Relaxed crystal structures

CuCd2ZnS4 (I-42m), relaxed in r2SCAN:
{"group": "I-42m", "cell": {"a": 5.64, "c": 10.941}, "sites": [["Cd", "4d", 0, 0.5, 0.25], ["Cu", "2a", 0, 0, 0], ["Zn", "2b", 0, 0, 0.5], ["S", "8i", 0.2472, 0.2472, 0.1086]]}

Li2CuGeS4 (I-42m), relaxed in r2SCAN:
{"group": "I-42m", "cell": {"a": 5.35, "c": 10.866}, "sites": [["Li", "4d", 0, 0.5, 0.25], ["Cu", "2a", 0, 0, 0], ["Ge", "2b", 0, 0, 0.5], ["S", "8i", 0.2571, 0.2571, 0.1149]]}

CuZn2NiS4 (I-42m), relaxed in r2SCAN:
{"group": "I-42m", "cell": {"a": 5.274, "c": 10.572}, "sites": [["Zn", "4d", 0, 0.5, 0.25], ["Cu", "2a", 0, 0, 0], ["Ni", "2b", 0, 0, 0.5], ["S", "8i", 0.2539, 0.2539, 0.1194]]}

CuZn2CoS4 (I-42m), relaxed in r2SCAN:
{"group": "I-42m", "cell": {"a": 5.266, "c": 10.692}, "sites": [["Zn", "4d", 0, 0.5, 0.25], ["Cu", "2a", 0, 0, 0], ["Co", "2b", 0, 0, 0.5], ["S", "8i", 0.2522, 0.2522, 0.1207]]}

CuCd2MnS4 (I-42m), relaxed in r2SCAN:
{"group": "I-42m", "cell": {"a": 5.656, "c": 11.002}, "sites": [["Cd", "4d", 0, 0.5, 0.25], ["Cu", "2a", 0, 0, 0], ["Mn", "2b", 0, 0, 0.5], ["S", "8i", 0.2452, 0.2452, 0.1093]]}

CuCd2ZnS4 (I-42m), relaxed in r2SCANh:
{"group": "I-42m", "cell": {"a": 5.727, "c": 10.641}, "sites": [["Cd", "4d", 0, 0.5, 0.25], ["Cu", "2a", 0, 0, 0], ["Zn", "2b", 0, 0, 0.5], ["S", "8i", 0.2481, 0.2481, 0.1079]]}

CuNiMn2S4 (I-42m), relaxed in r2SCAN:
{"group": "I-42m", "cell": {"a": 5.364, "c": 10.512}, "sites": [["Mn", "4d", 0, 0.5, 0.25], ["Cu", "2a", 0, 0, 0], ["Ni", "2b", 0, 0, 0.5], ["S", "8i", 0.2556, 0.2556, 0.1169]]}
